Relaxed structures: amorphous SiO2/HfO2 with an oxide layer of 75% Gd and 25% Y

Each slab has the added oxide between SiO2 below and HfO2 above. Learned potentials melted, quenched and relaxed it. DFT then relaxed only its middle, for up to 12 steps.

A slab (Gd6Hf24O108Si24Y2), relaxed in r2SCAN:
164
Lattice="10.5 0 0 0 10.5 0 0 0 29" pbc="T T F"
O 2.17 0.05 5.306
O 4.675 0.869 5.331
O 9.89 1.242 5.265
O 7.197 1.579 5.508
O 4.207 8.718 5.668
O 5.341 3.475 5.787
Si 3.661 10.243 5.936
Si 0.76 0.581 5.959
O 4.379 6.017 6.045
Si 5.706 1.906 6.051
O 2.787 3.875 6.148
Si 8.631 1.666 6.259
Si 4.265 4.461 6.5
Si 4.683 7.5 6.658
O 0.191 9.733 6.665
O 8.65 3.185 6.848
O 0.354 4.46 6.816
O 1.183 1.843 6.884
O 6.298 7.531 6.92
Si 1.56 3.396 7.095
O 8.454 5.859 7.223
O 8.646 0.603 7.501
Si 9.352 4.511 7.452
O 3.704 10.429 7.561
O 5.608 1.663 7.668
Si 7.62 7.162 7.807
O 8.622 8.437 7.804
Si 9.533 9.768 7.808
O 3.813 7.754 8.014
O 4.452 4.374 8.125
Si 4.726 0.668 8.591
O 2.054 3.38 8.641
O 9.582 4.357 9.048
Si 3.626 3.373 9.163
O 5.642 9.985 9.16
O 10.263 9.88 9.254
O 6.928 7.424 9.354
O 3.997 1.798 9.503
Si 3.247 7.673 9.523
O 2.16 8.828 9.694
O 7.014 4.6 9.79
O 2.577 6.281 10.009
Si 6.048 8.674 9.997
Si 8.513 4.372 10.296
O 4.65 7.899 10.441
Si 0.692 9.143 10.385
O 3.972 4.177 10.527
O 10.45 7.695 10.655
Si 2.906 5.223 11.234
O 8.789 5.718 11.248
O 8.504 3.123 11.345
O 6.816 9.292 11.259
Gd 6.003 5.633 11.387
O 0.973 9.921 11.733
O 1.738 4.351 11.868
Si 9.76 6.879 11.856
O 3.897 6.011 12.235
O 6.846 1.28 12.339
Si 6.383 10.247 12.528
Si 7.645 2.69 12.683
O 8.877 7.861 12.777
O 6.383 3.864 12.857
O 0.336 6.251 12.875
O 4.869 9.924 12.965
O 3.864 3.104 13.122
O 6.42 7.068 13.148
Gd 4.218 7.831 13.59
Hf 2.025 3.426 13.657
Si 7.621 7.983 13.775
O 7.229 9.591 13.793
Gd 1.523 10.206 13.813
O 0.921 1.858 13.921
O 8.55 2.647 13.973
Si 5.1 3.669 14.002
O 2.007 7.886 14.095
Si 1.054 6.594 14.285
O 1.926 5.268 14.712
O 4.727 5.067 14.78
O 10.14 9.774 14.877
O 5.587 2.522 14.999
O 3.292 0.113 15.246
O 7.931 7.62 15.333
Gd 9.601 1.369 15.511
O 10.442 6.679 15.455
O 5.087 8.133 15.488
O 2.76 3.09 15.592
Gd 5.59 10.331 15.662
O 7.484 1.002 16.014
O 7.43 4.585 16.026
Y 6.098 6.311 16.16
Hf 9.706 8.462 16.274
Hf 6.816 2.732 16.603
Hf 2.966 4.758 16.613
Hf 2.859 1.35 16.714
O 0.891 1.133 16.869
Gd 9.391 5.022 16.88
O 0.907 8.6 17.245
O 4.876 1.334 17.268
O 9.019 2.837 17.345
O 1.142 4.824 17.516
O 4.767 4.877 17.472
O 9.044 9.887 17.561
O 2.94 6.87 17.94
O 9.415 7.027 17.981
O 6.333 9.919 17.982
O 3.001 3.046 18.124
O 6.374 6.942 18.265
O 2.819 0.135 18.471
O 6.681 3.139 18.551
Hf 1.001 7.121 18.6
Si 7.811 10.015 18.659
Y 0.59 10.493 18.73
O 8.546 4.899 19.044
Hf 4.669 10.495 19.109
Hf 4.781 3.572 19.202
Hf 4.471 6.715 19.244
O 8.108 0.963 19.323
Hf 8.582 2.893 19.341
Hf 1.558 3.833 19.349
Hf 7.928 6.785 19.504
O 0.296 2.148 19.673
O 3.194 4.965 19.686
O 7.999 8.755 19.658
O 0.688 8.566 19.843
O 4.911 8.607 19.816
O 5.16 1.705 19.921
O 5.735 5.234 19.94
O 0.505 5.407 19.863
O 4.173 3.438 21.45
O 9.424 3.432 21.446
O 9.418 6.942 21.446
O 9.415 10.443 21.444
O 4.166 6.948 21.454
O 4.164 10.445 21.451
O 1.452 3.44 21.638
O 6.701 3.44 21.638
O 1.444 6.942 21.645
O 6.693 6.943 21.647
O 1.442 10.443 21.645
O 6.692 10.441 21.646
Hf 0.33 1.692 21.93
Hf 5.58 1.692 21.933
Hf 0.335 5.188 21.929
Hf 5.584 5.189 21.934
Hf 0.329 8.693 21.931
Hf 5.577 8.693 21.939
Hf 2.917 3.44 23.032
Hf 8.169 3.437 23.029
Hf 2.915 6.942 23.035
Hf 8.168 6.94 23.031
Hf 2.913 10.443 23.035
Hf 8.165 10.441 23.031
O 4.208 1.692 23.407
O 9.458 1.687 23.404
O 4.212 5.191 23.403
O 9.463 5.186 23.397
O 4.207 8.697 23.411
O 9.459 8.692 23.401
O 1.766 1.695 23.46
O 7.018 1.693 23.459
O 1.771 5.189 23.458
O 7.024 5.188 23.459
O 1.766 8.692 23.458
O 7.019 8.691 23.461

A slab (Gd6Hf24O108Si24Y2), relaxed in r2SCAN:
164
Lattice="10.5 0 0 0 10.5 0 0 0 29" pbc="T T F"
O 2.688 8.373 5.173
O 5.634 8.903 5.212
O 8.114 7.74 5.27
O 8.917 5.226 5.505
O 0.233 7.231 5.494
O 9.83 2.774 5.717
O 2.514 5.866 5.843
O 7.098 3.295 5.921
Si 9.237 6.753 5.933
Si 4.132 8.754 5.875
O 1.936 1.716 5.993
Si 1.753 7.309 6.02
Si 7.04 8.724 6.017
O 4.581 2.198 6.182
Si 8.638 3.799 6.218
O 4.945 4.82 6.163
O 7.721 10.191 6.236
Si 0.407 1.832 6.544
O 3.812 10.216 6.482
O 10.269 0.332 6.589
Si 5.612 3.394 6.586
Si 3.354 1.25 6.694
Si 3.883 5.871 6.738
O 4.424 7.41 6.763
Si 8.854 0.055 7.348
O 6.888 8.104 7.538
O 9.16 6.843 7.556
O 1.863 7.658 7.64
O 8.757 3.938 7.845
O 0.353 2.418 8.083
O 8.46 1.379 8.198
O 5.71 3.415 8.191
O 3.043 1.366 8.262
O 3.432 5.638 8.293
Si 8.254 7.881 8.41
O 9.001 9.326 8.393
Si 9.342 2.672 8.676
Si 2.546 6.866 8.918
O 1.282 6.152 9.584
Si 3.694 1.73 9.694
Si 5.451 3.893 9.727
O 5.734 5.491 9.775
O 7.801 7.255 9.81
O 5.122 1.035 9.856
O 3.339 7.824 9.945
O 3.946 3.332 10.019
O 9.23 2.599 10.281
O 10.095 0.098 10.64
Si 6.592 6.58 10.627
Si 0.267 6.336 10.802
O 10.164 7.879 10.787
O 2.633 1.239 10.863
O 9.633 5.232 10.859
O 6.383 3.36 11.07
O 5.671 7.828 11.061
Si 9.508 1.433 11.382
Si 4.108 8.094 11.361
Si 10.495 9.275 11.467
O 1.608 9.324 11.617
Y 6.066 0.835 11.715
O 4.129 9.766 11.706
Si 2.667 0.014 11.889
O 7.068 5.805 11.968
O 8.183 0.844 12.132
O 1.123 6.097 12.171
O 0.054 2.06 12.435
Si 6.851 4.271 12.438
O 3.521 7.481 12.683
Y 10.221 4.403 12.764
O 9.945 9.38 13.03
O 8.145 3.716 13.227
O 6.377 9.748 13.365
O 2.516 0.315 13.47
O 5.595 4.207 13.472
O 5.147 1.618 13.553
Gd 1.659 7.322 13.919
Hf 8.203 9.918 13.988
Gd 0.558 1.035 14.39
Si 5.09 2.985 14.42
O 10.21 6.103 14.352
Gd 4.472 10.005 14.455
O 0.322 3.393 14.742
O 8.836 0.998 14.939
O 3.582 3.258 14.894
O 3.542 8.158 15.29
O 8.07 8.49 15.42
O 2.503 5.74 15.472
Gd 8.708 3.246 15.654
O 6.066 2.921 15.765
Hf 9.375 6.99 15.832
O 0.536 8.326 15.832
Hf 1.982 3.689 15.87
O 8.037 5.353 15.996
O 1.637 1.676 16.094
Si 3.452 6.852 16.225
O 5.524 0.102 16.284
O 4.942 6.346 16.698
Hf 6.529 5.166 17.357
Gd 6.587 8.845 17.357
Hf 6.29 1.566 17.453
O 10.125 3.082 17.543
O 2.626 7.263 17.575
O 7.487 3.289 17.724
O 10.064 6.819 17.719
O 10.395 10.442 17.686
O 7.681 0.169 17.792
O 2.431 3.387 17.776
Hf 1.033 8.672 17.831
O 2.378 10.297 17.838
Hf 1.137 1.556 18.087
O 7.27 6.836 18.054
O 4.839 1.609 18.741
O 5.17 4.658 18.797
O 4.976 8.919 18.786
Hf 8.94 3.168 19.262
Hf 3.665 3.443 19.346
Gd 4.008 6.85 19.264
Hf 8.891 7.048 19.344
Hf 3.68 10.298 19.323
Hf 9.09 10.418 19.308
O 10.262 8.647 19.429
O 10.272 1.61 19.624
O 8.291 5.084 19.721
O 7.774 8.72 19.741
O 2.499 1.642 19.774
O 7.736 1.656 19.814
O 2.539 8.652 19.83
O 2.676 5.096 19.866
O 3.757 3.392 21.441
O 9.008 3.384 21.443
O 3.763 6.884 21.441
O 9.012 6.887 21.44
O 3.762 10.382 21.443
O 9.011 10.384 21.442
O 1.232 3.385 21.638
O 6.482 3.386 21.637
O 1.238 6.887 21.632
O 6.487 6.887 21.64
O 1.236 10.386 21.638
O 6.486 10.384 21.634
Hf 2.348 1.636 21.927
Hf 7.6 1.636 21.927
Hf 2.351 5.136 21.925
Hf 7.599 5.136 21.926
Hf 2.355 8.637 21.926
Hf 7.604 8.636 21.927
Hf 5.012 3.386 23.024
Hf 10.262 3.384 23.026
Hf 5.016 6.885 23.026
Hf 10.269 6.885 23.022
Hf 5.019 10.384 23.025
Hf 10.266 10.383 23.026
O 3.722 1.641 23.395
O 6.162 1.634 23.45
O 8.971 1.636 23.399
O 0.913 5.136 23.448
O 3.719 5.139 23.401
O 8.972 5.139 23.397
O 0.919 8.634 23.449
O 3.728 8.635 23.401
O 8.978 8.637 23.4
O 0.912 1.634 23.454
O 6.161 5.134 23.451
O 6.168 8.637 23.452

A slab (Gd6Hf24O108Si24Y2), relaxed in r2SCAN:
164
Lattice="10.5 0 0 0 10.5 0 0 0 29" pbc="T T F"
O 8.064 9.692 5.027
O 6.904 7.275 5.268
O 8.141 2.042 5.468
O 1.685 6.778 5.538
O 9.667 7.594 5.543
O 1.143 9.414 5.532
O 4.306 6.373 5.665
Si 8.178 8.204 5.732
O 1.596 1.596 5.846
O 2.412 4.269 5.906
Si 8.206 0.493 6.022
Si 0.683 7.931 6.066
O 10.346 3.455 6.221
Si 2.838 5.842 6.192
Si 5.647 7.048 6.321
Si 0.858 0.258 6.414
O 9.749 0.4 6.536
Si 1.409 3.101 6.479
Si 8.802 3.103 6.545
O 8.108 4.556 6.72
O 5.395 8.51 7.05
O 6.993 0.261 7.117
O 7.948 8.412 7.353
O 6.148 6.028 7.469
O 0.767 7.976 7.696
O 2.857 6.079 7.786
Si 6.639 9.309 7.785
O 8.52 2.298 7.941
O 1.36 10.481 7.937
Si 7.375 5.182 8.037
O 1.627 2.932 8.066
Si 0.899 9.18 8.787
O 6.852 3.969 8.971
O 10.247 4.494 9.079
O 8.241 6.038 9.109
Si 7.607 2.551 9.272
Si 1.255 3.909 9.345
Si 2.688 6.65 9.336
O 6.465 9.394 9.37
O 2.048 8.214 9.637
O 10.124 9.344 9.746
O 1.961 5.288 9.865
O 6.361 1.8 10.037
Si 9.427 5.472 10.062
O 4.026 6.753 10.229
O 8.833 2.357 10.309
O 1.313 2.931 10.558
O 10.148 6.783 10.63
Si 9.727 8.325 10.97
Si 6.73 9.14 10.958
O 8.117 8.318 11.148
O 9.012 4.575 11.43
O 1.842 0.565 11.497
O 5.468 8.391 11.6
Si 6.378 1.538 11.662
O 6.945 0.027 11.762
Si 9.014 2.889 11.835
Si 4.58 7.001 11.759
Si 1.373 2.031 11.886
O 5.501 5.796 12.225
O 0.04 8.688 12.302
O 10.259 2.042 12.385
O 7.452 2.614 12.36
O 4.981 1.759 12.454
Gd 2.266 9.332 12.606
O 3.411 7.373 12.849
Y 7.313 5.088 12.968
O 2.107 2.823 13.051
O 9.195 3.723 13.931
Si 4.702 1.306 14.039
O 8.053 6.729 14.084
O 3.347 0.382 14.15
Y 10.018 7.696 14.267
O 6.012 0.538 14.482
Gd 0.923 3.599 14.633
O 1.469 8.927 14.635
O 6.922 4.21 14.916
O 0.739 6.076 14.852
O 4.523 2.551 15.131
O 2.825 4.602 15.107
Gd 2.746 6.875 15.217
Si 8.315 3.495 15.317
O 1.073 1.599 15.735
Si 4.05 3.917 15.836
Gd 7.439 10.238 15.844
Hf 2.202 10.408 15.847
O 8.428 1.993 15.907
O 9.317 8.816 15.944
Gd 7.124 6.357 16.032
O 4.984 5.227 16.167
O 6.237 8.426 16.201
O 3.512 8.806 16.2
O 8.939 4.506 16.495
O 3.579 3.471 17.412
O 3.306 0.496 17.519
Gd 10.097 1.634 17.526
O 0.891 10.131 17.599
O 3.487 6.788 17.741
O 8.648 6.946 17.727
Hf 4.829 8.586 17.652
O 5.966 0.099 17.784
O 0.697 3.683 17.767
O 0.74 7.007 17.816
O 8.666 10.375 17.794
Hf 9.856 8.69 17.935
O 6.003 3.438 17.967
Hf 10.039 5.347 18.048
O 5.979 6.8 18.04
Hf 4.745 1.768 18.203
Hf 4.718 5.2 18.29
O 8.463 1.883 19.231
O 3.292 8.83 19.236
Hf 1.976 3.462 19.344
O 8.51 5.068 19.347
Hf 2.139 7.074 19.299
Hf 2.105 10.485 19.282
Hf 7.4 7.031 19.43
Hf 7.372 10.481 19.35
Hf 7.334 3.44 19.454
O 3.314 1.878 19.583
O 3.178 5.114 19.57
O 8.564 8.697 19.57
O 0.79 1.676 19.674
O 6.059 8.741 19.731
O 0.686 5.259 19.803
O 0.787 8.752 19.778
O 5.982 1.656 19.859
O 5.99 5.198 19.904
O 1.89 3.474 21.455
O 7.146 3.471 21.463
O 1.894 6.97 21.454
O 7.145 6.964 21.459
O 1.89 10.467 21.454
O 7.139 10.473 21.461
O 4.615 3.47 21.648
O 9.86 10.47 21.646
O 9.866 3.474 21.659
O 4.618 6.97 21.656
O 9.867 6.974 21.651
O 4.614 10.473 21.656
Hf 0.476 1.72 21.934
Hf 5.73 1.722 21.946
Hf 0.481 5.224 21.94
Hf 5.732 5.219 21.942
Hf 0.48 8.724 21.936
Hf 5.728 8.721 21.942
Hf 3.142 3.47 23.038
Hf 8.394 3.471 23.049
Hf 3.142 6.969 23.042
Hf 8.395 6.97 23.044
Hf 3.139 10.47 23.041
Hf 8.393 10.47 23.043
O 1.843 1.72 23.407
O 7.096 1.724 23.422
O 1.845 5.225 23.417
O 7.097 5.22 23.421
O 1.847 8.722 23.411
O 7.099 8.72 23.413
O 4.285 1.725 23.467
O 9.538 1.716 23.462
O 4.287 5.216 23.462
O 9.54 5.225 23.467
O 4.288 8.72 23.467
O 9.541 8.723 23.464

A slab (Gd6Hf24O108Si24Y2), relaxed in r2SCAN:
164
Lattice="10.5 0 0 0 10.5 0 0 0 29" pbc="T T F"
O 3.106 8.949 5.147
O 0.48 10.253 5.176
O 5.95 8.423 5.298
O 4.925 0.256 5.628
O 8.492 9.428 5.735
Si 4.584 9.181 5.825
O 8.967 1.576 5.876
Si 1.683 9.349 5.87
O 7.892 6.78 5.973
Si 9.61 0.079 6.054
Si 7.364 8.308 6.142
O 0.907 7.991 6.263
O 6.48 2.259 6.391
O 8.209 4.13 6.567
O 10.202 5.732 6.686
Si 5.309 1.259 6.832
Si 8.014 2.541 6.798
Si 8.597 5.654 6.917
O 3.987 2.076 7.2
O 2.145 10.183 7.182
Si 0.682 6.831 7.342
O 4.511 8.769 7.419
O 10.131 0.107 7.612
O 2.105 6.207 7.713
O 7.072 8.589 7.726
O 5.833 0.377 8.094
Si 1.116 0.447 8.175
O 1.533 2.036 8.16
O 8.243 2.182 8.37
Si 3.064 2.583 8.398
Si 5.747 9.278 8.364
O 3.358 4.165 8.466
O 8.265 6.064 8.467
O 0.012 7.313 8.746
Si 2.675 5.5 9.033
Si 9.121 6.922 9.499
O 0.987 10.379 9.667
O 3.674 2.081 9.848
O 3.799 6.346 9.827
O 5.823 8.85 9.883
Si 8.061 2.021 9.997
O 8.291 8.101 10.145
O 1.558 5.08 10.194
O 6.464 1.831 10.329
O 8.987 0.739 10.413
O 9.545 5.941 10.696
Si 0.015 0.394 10.885
Si 4.937 1.626 10.862
O 8.62 3.25 10.922
Si 6.862 8.13 10.937
O 6.189 6.608 11.035
O 4.578 0.073 11.106
Si 0.494 5.687 11.296
Si 4.571 6.525 11.256
O 0.775 1.617 11.552
O 1.075 7.089 11.87
O 4.247 7.963 11.903
O 10.3 9.546 11.876
O 2.318 9.552 11.915
Si 3.935 9.524 12.147
O 4.628 2.46 12.197
Gd 2.305 2.969 12.165
O 0.167 4.439 12.325
O 3.991 5.364 12.287
O 7.127 8.866 12.317
Si 9.092 3.672 12.444
Si 1.101 8.633 12.416
O 7.999 4.772 12.991
O 9.212 2.472 13.473
O 4.237 9.992 13.643
Gd 8.735 9.201 13.798
O 5.788 6.177 13.881
O 2.54 2.067 13.982
Si 4.249 5.572 13.966
O 0.965 8.677 14.004
Si 7.337 5.742 14.105
O 8.295 7.077 14.257
Y 4.881 2.187 14.485
O 3.114 6.536 14.506
O 4.209 4.215 14.829
O 7.329 10.492 14.811
Gd 2.142 0.247 15.039
Gd 8.667 1.715 15.468
Y 5.344 9.484 15.468
O 6.747 2.783 15.606
O 7.45 5.259 15.651
O 10.463 0.354 15.766
Gd 1.529 7.204 15.826
O 4.118 0.775 15.873
O 9.954 8.38 16.058
O 10.283 5.67 16.219
O 3.179 8.822 16.215
Hf 8.616 6.913 16.346
O 6.955 8.252 16.594
Hf 6.85 3.871 17.266
O 8.896 3.071 17.386
Hf 10.366 9.825 17.53
O 5.165 2.683 17.559
O 1.398 3.12 17.625
Gd 3.457 4.062 17.626
O 1.724 0.401 17.688
O 8.554 0.38 17.706
O 5.388 5.359 17.712
O 1.88 5.755 17.666
Hf 10.415 4.441 17.861
O 8.388 5.555 17.911
O 5.276 10.18 17.913
Hf 3.235 9.555 18.082
O 1.326 8.413 18.234
Hf 7.15 9.426 18.259
O 8.999 8.305 18.385
O 3.707 7.842 19.032
Hf 5.171 1.56 19.212
O 6.971 2.752 19.168
Hf 1.562 1.778 19.259
Hf 8.71 1.768 19.3
Hf 5.216 6.464 19.349
Hf 1.9 6.8 19.316
O 3.393 2.657 19.373
O 6.698 7.893 19.434
Hf 8.453 6.726 19.482
O 10.405 0.319 19.624
O 10.336 2.956 19.571
O 10.46 5.812 19.609
O 3.425 0.205 19.785
O 6.986 0.282 19.83
O 3.442 5.444 19.803
O 6.911 5.454 19.936
O 1.679 1.436 21.445
O 5.18 1.436 21.449
O 8.681 1.437 21.448
O 1.681 6.688 21.454
O 5.18 6.684 21.451
O 8.684 6.688 21.451
O 1.684 4.16 21.643
O 5.183 4.157 21.645
O 8.684 4.161 21.648
O 1.684 9.409 21.646
O 5.184 9.407 21.643
O 8.682 9.409 21.645
Hf 3.434 0.022 21.928
Hf 6.934 0.023 21.932
Hf 10.432 0.024 21.93
Hf 3.434 5.274 21.934
Hf 6.933 5.273 21.933
Hf 10.433 5.276 21.936
Hf 1.683 2.685 23.031
Hf 5.182 2.685 23.035
Hf 8.683 2.685 23.034
Hf 1.682 7.938 23.039
Hf 5.183 7.936 23.035
Hf 8.682 7.937 23.036
O 3.432 1.39 23.399
O 6.933 1.389 23.406
O 10.432 1.39 23.401
O 3.434 6.641 23.407
O 6.933 6.641 23.404
O 10.432 6.642 23.41
O 3.433 3.832 23.459
O 6.931 3.831 23.46
O 10.436 3.831 23.458
O 3.434 9.083 23.459
O 6.931 9.082 23.459
O 10.432 9.084 23.458

A slab (Gd6Hf24O108Si24Y2), relaxed in r2SCAN:
164
Lattice="10.5 0 0 0 10.5 0 0 0 29" pbc="T T F"
O 5.563 3.87 5.179
O 8.309 4.967 5.193
O 2.836 3.386 5.413
O 0.028 6.51 5.452
O 0.514 9.245 5.568
O 0.252 3.848 5.676
O 1.137 1.319 5.871
Si 7.028 4.199 5.881
Si 9.777 5.136 5.915
O 6.629 0.207 6.073
O 9.182 0.542 6.092
O 7.637 2.713 6.089
Si 1.472 2.885 6.149
Si 4.324 3.213 6.055
O 4.456 1.588 6.184
O 4.326 9.26 6.232
Si 0.607 7.782 6.282
Si 0.201 0.11 6.404
Si 5.103 0.162 6.625
Si 7.81 1.194 6.589
O 2.194 7.564 6.601
O 6.644 5.121 7.176
Si 3.623 8.075 7.171
O 4.559 6.758 7.385
O 4.365 4.037 7.477
O 9.522 5.233 7.502
O 10.154 7.907 7.606
O 1.792 2.909 7.741
Si 5.218 5.362 7.944
O 0.399 10.289 8.025
O 5.194 0.178 8.233
O 7.838 1.337 8.19
O 3.38 8.829 8.597
O 8.003 6.933 8.742
Si 10.381 8.952 8.838
Si 9.242 5.874 8.94
O 9.985 2.667 9.146
Si 1.144 2.511 9.246
Si 4.746 9.548 9.269
O 0.302 6.261 9.358
Si 8.465 2.129 9.473
O 5.453 5.215 9.519
O 6.085 8.642 9.536
O 8.882 9.17 9.474
O 7.416 3.374 9.667
Si 7.624 8.148 9.756
O 1.506 1.1 9.915
O 4.969 2.613 10.066
O 0.864 8.627 10.125
Si 6.009 3.868 10.264
O 1.823 3.555 10.358
O 8.822 5.298 10.432
Si 0.876 7.025 10.637
O 4.33 10.406 10.571
O 8.405 1.22 10.801
Si 4.794 1.39 11.116
O 2.347 6.62 11.072
O 7.762 7.574 11.279
Si 8.729 6.318 11.708
Y 1.85 10.437 11.674
Si 2.414 3.107 11.812
O 6.024 4.334 11.82
O 3.407 1.722 11.909
O 10.316 6.89 11.871
O 6.068 1.321 12.043
Si 7.708 1.17 12.312
O 3.417 4.239 12.37
O 3.103 8.748 12.412
O 4.561 6.504 12.536
Si 3.053 7.128 12.47
O 1.317 2.497 12.803
Si 4.844 4.908 12.806
O 7.879 10.251 12.998
O 8.194 2.436 13.147
O 8.393 5.742 13.124
O 2.184 6.798 13.79
O 1.363 10.371 13.837
O 9.147 8.347 14.186
O 5.321 4.648 14.308
Hf 7.131 8.688 14.316
Gd 10.445 6.639 14.437
Gd 7.782 4.036 14.472
O 5.248 9.474 14.526
Hf 1.99 1.8 14.649
Y 3.054 9.051 14.736
O 3.636 0.805 15.291
O 2.39 3.591 15.255
O 9.789 4.72 15.284
Gd 9.852 10.056 15.364
O 6.993 7.291 15.673
O 0.426 1.587 15.803
O 6.884 2.323 15.796
O 7.469 10.039 15.758
Hf 5.622 0.578 15.895
O 0.614 8.231 15.988
Gd 3.823 5.135 16.051
O 3.554 7.461 16.202
Gd 0.348 3.571 16.8
O 5.544 4.475 17.515
O 2.093 4.814 17.46
O 5.272 9.68 17.501
O 5.327 1.63 17.629
Hf 6.886 2.939 17.726
O 8.727 3.868 17.662
Gd 7.122 8.178 17.668
O 9.267 9.425 17.666
O 2.062 9.713 17.709
Hf 0.469 8.243 17.997
Hf 3.679 8.355 17.984
O 10.208 6.444 18.365
O 5.099 7.131 18.515
O 2.162 7.303 18.833
O 0.185 1.352 18.925
O 7.476 1.408 18.935
O 7.472 6.453 19.018
Hf 8.936 5.139 19.229
Hf 9.029 0.193 19.287
Hf 1.929 0.438 19.332
Hf 5.324 0.406 19.263
Hf 1.925 5.386 19.297
Hf 5.618 5.429 19.3
O 3.588 1.439 19.45
O 7.128 4.031 19.746
O 7.231 9.491 19.714
O 0.283 4.26 19.757
O 3.741 4.628 19.761
O 0.283 9.372 19.778
O 3.832 9.446 19.765
O 1.987 0.131 21.388
O 5.492 0.128 21.387
O 8.99 0.132 21.388
O 1.996 5.381 21.401
O 5.495 5.38 21.401
O 8.998 5.385 21.407
O 1.991 2.854 21.593
O 5.494 2.853 21.59
O 8.993 2.857 21.596
O 1.996 8.101 21.585
O 5.494 8.099 21.586
O 8.995 8.104 21.593
Hf 0.244 3.972 21.889
Hf 3.743 3.969 21.881
Hf 7.243 3.971 21.887
Hf 0.245 9.219 21.869
Hf 3.744 9.217 21.867
Hf 7.243 9.217 21.871
Hf 1.99 1.379 22.976
Hf 5.492 1.379 22.974
Hf 8.991 1.379 22.977
Hf 1.997 6.635 22.983
Hf 5.494 6.633 22.984
Hf 8.997 6.636 22.99
O 0.239 0.084 23.345
O 3.742 0.086 23.339
O 7.24 0.085 23.344
O 0.241 2.526 23.41
O 3.741 2.527 23.405
O 7.24 2.526 23.409
O 0.252 5.338 23.364
O 3.747 5.338 23.356
O 7.245 5.338 23.361
O 0.248 7.782 23.403
O 3.745 7.783 23.404
O 7.243 7.781 23.405

A slab (Gd6Hf24O108Si24Y2), relaxed in r2SCAN:
164
Lattice="10.5 0 0 0 10.5 0 0 0 29" pbc="T T F"
O 8.124 0.929 5.075
O 7.974 6.078 5.219
O 0.269 1.223 5.347
O 9.106 3.44 5.276
O 7.489 8.835 5.292
O 5.513 0.102 5.388
Si 9.298 1.867 5.713
Si 7.098 10.354 5.737
O 2.879 0.58 5.887
O 4.642 2.486 5.98
Si 8.251 4.642 5.998
O 5.643 7.14 6.012
Si 7.268 7.373 5.973
O 6.774 4.021 6.197
O 4.247 4.987 6.234
O 1.047 9.253 6.152
Si 1.318 0.357 6.268
Si 4.408 0.924 6.272
O 2.831 7.26 6.331
Si 5.257 3.793 6.666
Si 4.265 6.544 6.655
Si 1.547 7.996 7.058
O 7.22 0.104 7.349
O 9.171 1.807 7.333
O 0.276 7.023 7.341
O 9.016 5.047 7.387
O 8.074 7.434 7.406
O 1.049 0.831 7.805
O 4.71 0.629 7.862
Si 9.333 6.546 7.961
O 5.75 8.758 8.165
O 5.366 3.629 8.279
O 4.401 6.579 8.277
Si 6.03 10.327 8.402
Si 10.263 1.562 8.486
O 2.059 8.61 8.466
O 2.837 3.448 8.839
O 0.192 3.019 9.095
Si 5.066 7.656 9.257
Si 4.338 3.402 9.496
O 9.461 0.778 9.642
O 9.564 6.665 9.563
O 6.779 0.087 9.817
Si 1.563 3.478 9.873
Si 2.39 8.879 10.008
O 6.11 6.863 10.213
O 3.855 8.17 10.247
O 4.362 2.011 10.363
O 2.676 10.401 10.414
O 4.665 4.625 10.508
O 8.865 8.962 10.472
Si 8.298 10.485 10.467
O 1.264 4.821 10.666
Si 9.973 7.833 10.742
O 1.027 8.331 10.721
O 1.815 2.282 10.945
Si 3.084 1.293 11.122
O 7.386 4.668 11.119
Si 5.979 5.464 11.084
Y 9.614 4.857 11.205
O 8.136 0.553 11.938
O 9.753 6.934 12.04
O 5.537 5.622 12.624
O 3.326 1.137 12.694
O 9.544 4.394 13.214
Gd 3.321 5.584 13.164
Si 8.306 0.501 13.574
Y 7.271 4.255 13.605
O 2.87 3.541 13.908
O 9.595 10.075 13.912
Si 2.775 1.895 14.047
O 8.229 2.11 13.976
O 2.127 7.234 13.965
O 6.96 10.347 14.25
Gd 9.826 6.78 14.36
O 1.271 1.464 14.464
O 7.816 6.012 14.627
Gd 10.281 3.099 14.955
O 4.232 5.967 15.069
O 3.805 1.568 15.241
O 5.008 8.591 15.224
O 6.303 3.655 15.451
Si 6.345 9.497 15.53
O 0.397 5.239 15.575
Hf 3.107 7.778 15.574
Hf 0.232 10.199 15.662
O 2.31 9.691 15.782
O 9.542 1.262 15.944
O 10.179 8.211 15.977
Gd 4.226 3.825 16.079
O 7.448 8.461 16.058
Gd 6.389 6.475 16.218
Gd 7.477 1.945 16.384
O 5.892 0.224 16.542
O 9.015 3.615 16.836
Hf 3.775 0.31 16.884
Si 1.249 5.333 16.941
O 2.256 6.571 16.896
O 1.988 3.829 17.026
O 10.212 10.133 17.631
O 4.842 5.249 17.695
O 4.153 2.24 17.779
O 7.918 6.444 17.839
O 4.05 9.01 17.779
Hf 9.205 8.234 17.867
O 2.211 0.73 18.101
O 0.437 5.365 18.362
O 7.716 9.31 18.439
O 7.924 1.9 18.705
Hf 2.413 2.716 18.662
Hf 9.409 3.269 18.704
O 0.691 8.335 18.843
O 0.491 2.177 19.167
Hf 0.781 10.344 19.338
Hf 4.375 5.484 19.589
Hf 7.607 0.193 19.736
O 5.651 7.134 19.685
Hf 4.21 8.649 19.683
Hf 7.545 6.131 19.789
O 2.886 6.969 19.787
O 9.288 7.207 19.85
Hf 0.797 6.693 19.861
O 2.765 4.16 20.001
O 9.03 4.547 20.123
O 6.088 4.636 20.218
O 2.513 9.682 20.244
O 5.813 9.865 20.229
O 9.456 10.103 20.255
O 0.701 0.575 21.849
O 4.201 0.582 21.846
O 7.701 0.582 21.848
O 0.705 5.824 21.853
O 4.202 5.833 21.85
O 7.701 5.834 21.853
O 0.704 3.299 22.043
O 4.202 3.307 22.046
O 7.705 3.308 22.041
O 0.702 8.549 22.034
O 4.203 8.555 22.048
O 7.701 8.556 22.046
Hf 2.452 4.42 22.335
Hf 5.953 4.424 22.331
Hf 9.456 4.422 22.334
Hf 2.451 9.669 22.327
Hf 5.951 9.672 22.333
Hf 9.453 9.671 22.328
Hf 0.701 1.831 23.434
Hf 4.201 1.834 23.431
Hf 7.702 1.838 23.43
Hf 0.702 7.086 23.432
Hf 4.201 7.084 23.437
Hf 7.702 7.087 23.437
O 2.451 0.539 23.799
O 5.949 0.544 23.802
O 9.451 0.541 23.801
O 2.455 5.791 23.807
O 5.95 5.793 23.805
O 9.452 5.793 23.806
O 2.45 2.981 23.864
O 5.955 2.984 23.856
O 9.452 2.983 23.861
O 2.447 8.233 23.858
O 5.952 8.235 23.865
O 9.456 8.236 23.857
